Relaxed surfaces of CuNb4Te2Se6 (C2/m)

Miller indices refer to the conventional cell with roughly a = 27.6 Å, b = 3.6 Å, c = 6.1 Å, beta = 101.5°. A slab's termination, or an adsorbate's site, needn't be the most stable one. Unless it was free, the lattice is the bulk crystal's, which may come from another functional.

A (100) slab (2 Cu, 8 Nb, 12 Se and 4 Te atoms), relaxed in RPBE:
26
Lattice="3.5439 0 0 0 12.2107 0 0 0 24.999" pbc="T T F"
Te 0 2.885 7.268
Te 0 8.99 7.268
Se 1.772 5.957 7.622
Se 1.772 12.062 7.622
Nb 1.772 3.872 9.233
Nb 1.772 9.977 9.233
Nb 0 0.91 9.263
Nb 0 7.015 9.263
Se 0 2.954 10.904
Se 1.772 5.922 10.909
Se 0 9.06 10.904
Se 1.772 12.027 10.909
Cu 0 0.906 12.5
Cu 0 7.012 12.5
Se 1.772 1.996 14.09
Se 0 4.964 14.095
Se 1.772 8.102 14.09
Se 0 11.069 14.095
Nb 0 0.903 15.736
Nb 0 7.008 15.736
Nb 1.772 4.046 15.766
Nb 1.772 10.152 15.766
Se 1.772 1.961 17.377
Se 1.772 8.067 17.377
Te 0 5.033 17.731
Te 0 11.139 17.731

A (100) slab with N added as an adsorbate (4 Cu, 1 N, 16 Nb, 24 Se and 8 Te atoms), relaxed in RPBE with the first 36 atoms held:
53
Lattice="7.0877 0 0 0 12.2107 0 0 0 24.999" pbc="T T F"
Te 0 2.885 6.018
Te 3.544 2.885 6.018
Te 0 8.99 6.018
Te 3.544 8.99 6.018
Se 1.772 5.957 6.372
Se 5.316 5.957 6.372
Se 1.772 12.062 6.372
Se 5.316 12.062 6.372
Nb 0 0.91 8.013
Nb 3.544 0.91 8.013
Nb 1.772 3.872 7.983
Nb 5.316 3.872 7.983
Nb 0 7.015 8.013
Nb 3.544 7.015 8.013
Nb 1.772 9.977 7.983
Nb 5.316 9.977 7.983
Se 0 2.954 9.654
Se 3.544 2.954 9.654
Se 1.772 5.922 9.659
Se 5.316 5.922 9.659
Se 0 9.06 9.654
Se 3.544 9.06 9.654
Se 1.772 12.027 9.659
Se 5.316 12.027 9.659
Cu 0 0.906 11.25
Cu 3.544 0.906 11.25
Cu 0 7.012 11.25
Cu 3.544 7.012 11.25
Se 1.772 1.996 12.84
Se 5.316 1.996 12.84
Se 0 4.964 12.845
Se 3.544 4.964 12.845
Se 1.772 8.102 12.84
Se 5.316 8.102 12.84
Se 0 11.069 12.845
Se 3.544 11.069 12.845
Nb 3.571 0.931 14.476
Nb 7.061 0.931 14.476
Nb 1.772 4.038 14.51
Nb 5.316 4.041 14.514
Nb 0.044 7.047 14.502
Nb 3.5 7.047 14.502
Nb 1.772 10.049 14.543
Nb 5.316 10.114 14.503
Se 1.772 1.959 16.138
Se 5.316 1.973 16.153
Se 5.316 7.892 16.184
Se 1.772 8.044 16.21
Te 0.011 5.016 16.47
Te 3.533 5.016 16.47
Te 0.095 11.223 16.549
Te 3.448 11.223 16.549
N 5.316 10.096 16.591

A (100) slab with N added as an adsorbate (4 Cu, 1 N, 16 Nb, 24 Se and 8 Te atoms), relaxed in RPBE with the first 36 atoms held:
53
Lattice="7.0877 0 0 0 12.2107 0 0 0 24.999" pbc="T T F"
Te 0 2.885 6.018
Te 3.544 2.885 6.018
Te 0 8.99 6.018
Te 3.544 8.99 6.018
Se 1.772 5.957 6.372
Se 5.316 5.957 6.372
Se 1.772 12.062 6.372
Se 5.316 12.062 6.372
Nb 0 0.91 8.013
Nb 3.544 0.91 8.013
Nb 1.772 3.872 7.983
Nb 5.316 3.872 7.983
Nb 0 7.015 8.013
Nb 3.544 7.015 8.013
Nb 1.772 9.977 7.983
Nb 5.316 9.977 7.983
Se 0 2.954 9.654
Se 3.544 2.954 9.654
Se 1.772 5.922 9.659
Se 5.316 5.922 9.659
Se 0 9.06 9.654
Se 3.544 9.06 9.654
Se 1.772 12.027 9.659
Se 5.316 12.027 9.659
Cu 0 0.906 11.25
Cu 3.544 0.906 11.25
Cu 0 7.012 11.25
Cu 3.544 7.012 11.25
Se 1.772 1.996 12.84
Se 5.316 1.996 12.84
Se 0 4.964 12.845
Se 3.544 4.964 12.845
Se 1.772 8.102 12.84
Se 5.316 8.102 12.84
Se 0 11.069 12.845
Se 3.544 11.069 12.845
Nb 0 0.914 14.505
Nb 3.544 0.874 14.494
Nb 1.74 4.042 14.53
Nb 5.348 4.042 14.53
Nb 0 7.042 14.488
Nb 3.544 7.027 14.489
Nb 1.802 10.14 14.514
Nb 5.286 10.14 14.514
Se 1.765 8.072 16.146
Se 5.322 8.072 16.146
Se 1.894 2 16.204
Se 5.194 2 16.204
Te 0 5.051 16.492
Te 3.544 5.058 16.473
Te 3.544 11.117 16.506
N 0 0.95 16.571
Te 0 10.988 16.575

A (100) slab with N added as an adsorbate (4 Cu, 1 N, 16 Nb, 24 Se and 8 Te atoms), relaxed in RPBE with the first 36 atoms held:
53
Lattice="7.0877 0 0 0 12.2107 0 0 0 24.999" pbc="T T F"
Te 0 2.885 6.018
Te 3.544 2.885 6.018
Te 0 8.99 6.018
Te 3.544 8.99 6.018
Se 1.772 5.957 6.372
Se 5.316 5.957 6.372
Se 1.772 12.062 6.372
Se 5.316 12.062 6.372
Nb 0 0.91 8.013
Nb 3.544 0.91 8.013
Nb 1.772 3.872 7.983
Nb 5.316 3.872 7.983
Nb 0 7.015 8.013
Nb 3.544 7.015 8.013
Nb 1.772 9.977 7.983
Nb 5.316 9.977 7.983
Se 0 2.954 9.654
Se 3.544 2.954 9.654
Se 1.772 5.922 9.659
Se 5.316 5.922 9.659
Se 0 9.06 9.654
Se 3.544 9.06 9.654
Se 1.772 12.027 9.659
Se 5.316 12.027 9.659
Cu 0 0.906 11.25
Cu 3.544 0.906 11.25
Cu 0 7.012 11.25
Cu 3.544 7.012 11.25
Se 1.772 1.996 12.84
Se 5.316 1.996 12.84
Se 0 4.964 12.845
Se 3.544 4.964 12.845
Se 1.772 8.102 12.84
Se 5.316 8.102 12.84
Se 0 11.069 12.845
Se 3.544 11.069 12.845
Nb 1.772 4.092 14.518
Nb 5.316 4.085 14.502
Nb 0.011 7.055 14.485
Nb 3.533 7.055 14.485
Nb 1.772 10.11 14.532
Nb 5.316 10.163 14.514
Nb 0.045 0.867 14.64
Nb 3.499 0.867 14.64
N 1.772 11.915 15.105
Se 5.316 8.07 16.125
Se 5.316 2.053 16.156
Se 1.772 8.106 16.186
Se 1.772 2.196 16.256
Te 3.554 5.093 16.469
Te 7.077 5.093 16.469
Te 3.904 11.219 16.81
Te 6.728 11.219 16.81

A (100) slab with H added as an adsorbate (4 Cu, 1 H, 16 Nb, 24 Se and 8 Te atoms), relaxed in RPBE with the first 36 atoms held:
53
Lattice="7.0877 0 0 0 12.2107 0 0 0 24.999" pbc="T T F"
Te 0 2.885 6.018
Te 3.544 2.885 6.018
Te 0 8.99 6.018
Te 3.544 8.99 6.018
Se 1.772 5.957 6.372
Se 5.316 5.957 6.372
Se 1.772 12.062 6.372
Se 5.316 12.062 6.372
Nb 0 0.91 8.013
Nb 3.544 0.91 8.013
Nb 1.772 3.872 7.983
Nb 5.316 3.872 7.983
Nb 0 7.015 8.013
Nb 3.544 7.015 8.013
Nb 1.772 9.977 7.983
Nb 5.316 9.977 7.983
Se 0 2.954 9.654
Se 3.544 2.954 9.654
Se 1.772 5.922 9.659
Se 5.316 5.922 9.659
Se 0 9.06 9.654
Se 3.544 9.06 9.654
Se 1.772 12.027 9.659
Se 5.316 12.027 9.659
Cu 0 0.906 11.25
Cu 3.544 0.906 11.25
Cu 0 7.012 11.25
Cu 3.544 7.012 11.25
Se 1.772 1.996 12.84
Se 5.316 1.996 12.84
Se 0 4.964 12.845
Se 3.544 4.964 12.845
Se 1.772 8.102 12.84
Se 5.316 8.102 12.84
Se 0 11.069 12.845
Se 3.544 11.069 12.845
Nb 0.104 0.859 14.487
Nb 3.44 0.859 14.487
Nb 1.772 4.012 14.529
Nb 5.316 4.144 14.51
Nb 3.575 7.015 14.489
Nb 7.056 7.015 14.489
Nb 5.316 10.131 14.524
Nb 1.772 10.18 14.517
Se 5.316 1.96 15.95
Se 1.772 8.07 16.112
Se 1.772 1.962 16.182
Se 5.316 8.073 16.154
Te 0.01 5.05 16.488
Te 3.534 5.05 16.488
Te 0.005 11.121 16.493
Te 3.539 11.121 16.493
H 5.316 1.936 17.447

A (100) slab with H added as an adsorbate (4 Cu, 1 H, 16 Nb, 24 Se and 8 Te atoms), relaxed in RPBE with the first 36 atoms held:
53
Lattice="7.0877 0 0 0 12.2107 0 0 0 24.999" pbc="T T F"
Te 0 2.885 6.018
Te 3.544 2.885 6.018
Te 0 8.99 6.018
Te 3.544 8.99 6.018
Se 1.772 5.957 6.372
Se 5.316 5.957 6.372
Se 1.772 12.062 6.372
Se 5.316 12.062 6.372
Nb 0 0.91 8.013
Nb 3.544 0.91 8.013
Nb 1.772 3.872 7.983
Nb 5.316 3.872 7.983
Nb 0 7.015 8.013
Nb 3.544 7.015 8.013
Nb 1.772 9.977 7.983
Nb 5.316 9.977 7.983
Se 0 2.954 9.654
Se 3.544 2.954 9.654
Se 1.772 5.922 9.659
Se 5.316 5.922 9.659
Se 0 9.06 9.654
Se 3.544 9.06 9.654
Se 1.772 12.027 9.659
Se 5.316 12.027 9.659
Cu 0 0.906 11.25
Cu 3.544 0.906 11.25
Cu 0 7.012 11.25
Cu 3.544 7.012 11.25
Se 1.772 1.996 12.84
Se 5.316 1.996 12.84
Se 0 4.964 12.845
Se 3.544 4.964 12.845
Se 1.772 8.102 12.84
Se 5.316 8.102 12.84
Se 0 11.069 12.845
Se 3.544 11.069 12.845
Nb 3.553 0.908 14.484
Nb 7.079 0.908 14.484
Nb 5.316 4.019 14.516
Nb 0.004 7.017 14.482
Nb 3.54 7.017 14.482
Nb 1.772 10.154 14.514
Nb 5.316 10.161 14.51
Nb 1.772 4.036 14.565
Se 1.772 1.894 16.138
Se 5.316 1.952 16.143
Se 1.772 8.075 16.13
Se 5.316 8.088 16.126
H 1.772 4.203 16.415
Te 3.645 5.093 16.499
Te 6.986 5.093 16.499
Te 3.546 11.138 16.475
Te 7.086 11.138 16.475

A (100) slab with H added as an adsorbate (4 Cu, 1 H, 16 Nb, 24 Se and 8 Te atoms), relaxed in RPBE with the first 36 atoms held:
53
Lattice="7.0877 0 0 0 12.2107 0 0 0 24.999" pbc="T T F"
Te 0 2.885 6.018
Te 3.544 2.885 6.018
Te 0 8.99 6.018
Te 3.544 8.99 6.018
Se 1.772 5.957 6.372
Se 5.316 5.957 6.372
Se 1.772 12.062 6.372
Se 5.316 12.062 6.372
Nb 0 0.91 8.013
Nb 3.544 0.91 8.013
Nb 1.772 3.872 7.983
Nb 5.316 3.872 7.983
Nb 0 7.015 8.013
Nb 3.544 7.015 8.013
Nb 1.772 9.977 7.983
Nb 5.316 9.977 7.983
Se 0 2.954 9.654
Se 3.544 2.954 9.654
Se 1.772 5.922 9.659
Se 5.316 5.922 9.659
Se 0 9.06 9.654
Se 3.544 9.06 9.654
Se 1.772 12.027 9.659
Se 5.316 12.027 9.659
Cu 0 0.906 11.25
Cu 3.544 0.906 11.25
Cu 0 7.012 11.25
Cu 3.544 7.012 11.25
Se 1.772 1.996 12.84
Se 5.316 1.996 12.84
Se 0 4.964 12.845
Se 3.544 4.964 12.845
Se 1.772 8.102 12.84
Se 5.316 8.102 12.84
Se 0 11.069 12.845
Se 3.544 11.069 12.845
Nb 0.036 0.895 14.515
Nb 3.508 0.895 14.515
Nb 1.772 4.045 14.519
Nb 5.316 4.048 14.515
Nb 3.55 7.016 14.484
Nb 7.082 7.016 14.484
Nb 5.316 10.125 14.526
Nb 1.772 10.164 14.536
H 1.772 12.12 14.626
Se 5.316 1.954 16.133
Se 1.772 8.067 16.132
Se 5.316 8.058 16.14
Se 1.772 2.005 16.191
Te 3.546 5.037 16.475
Te 7.085 5.037 16.475
Te 3.567 11.118 16.518
Te 7.064 11.118 16.518

A (100) slab with OH added as an adsorbate (4 Cu, 1 H, 16 Nb, 1 O, 24 Se and 8 Te atoms), relaxed in RPBE with the first 36 atoms held:
54
Lattice="7.0877 0 0 0 12.2107 0 0 0 24.999" pbc="T T F"
Te 0 2.885 6.018
Te 3.544 2.885 6.018
Te 0 8.99 6.018
Te 3.544 8.99 6.018
Se 1.772 5.957 6.372
Se 5.316 5.957 6.372
Se 1.772 12.062 6.372
Se 5.316 12.062 6.372
Nb 0 0.91 8.013
Nb 3.544 0.91 8.013
Nb 1.772 3.872 7.983
Nb 5.316 3.872 7.983
Nb 0 7.015 8.013
Nb 3.544 7.015 8.013
Nb 1.772 9.977 7.983
Nb 5.316 9.977 7.983
Se 0 2.954 9.654
Se 3.544 2.954 9.654
Se 1.772 5.922 9.659
Se 5.316 5.922 9.659
Se 0 9.06 9.654
Se 3.544 9.06 9.654
Se 1.772 12.027 9.659
Se 5.316 12.027 9.659
Cu 0 0.906 11.25
Cu 3.544 0.906 11.25
Cu 0 7.012 11.25
Cu 3.544 7.012 11.25
Se 1.772 1.996 12.84
Se 5.316 1.996 12.84
Se 0 4.964 12.845
Se 3.544 4.964 12.845
Se 1.772 8.102 12.84
Se 5.316 8.102 12.84
Se 0 11.069 12.845
Se 3.544 11.069 12.845
Nb 0.112 0.851 14.488
Nb 3.43 0.851 14.496
Nb 1.772 4.008 14.536
Nb 5.315 4.156 14.512
Nb 3.576 7.019 14.49
Nb 7.055 7.018 14.492
Nb 5.314 10.132 14.528
Nb 1.772 10.18 14.518
Se 5.31 1.957 15.89
Se 1.773 8.07 16.113
Se 1.769 1.966 16.192
Se 5.315 8.074 16.158
Te 0.016 5.052 16.494
Te 3.531 5.05 16.491
Te 0.004 11.118 16.498
Te 3.539 11.117 16.501
O 5.213 1.885 17.753
H 6.023 2.335 18.066
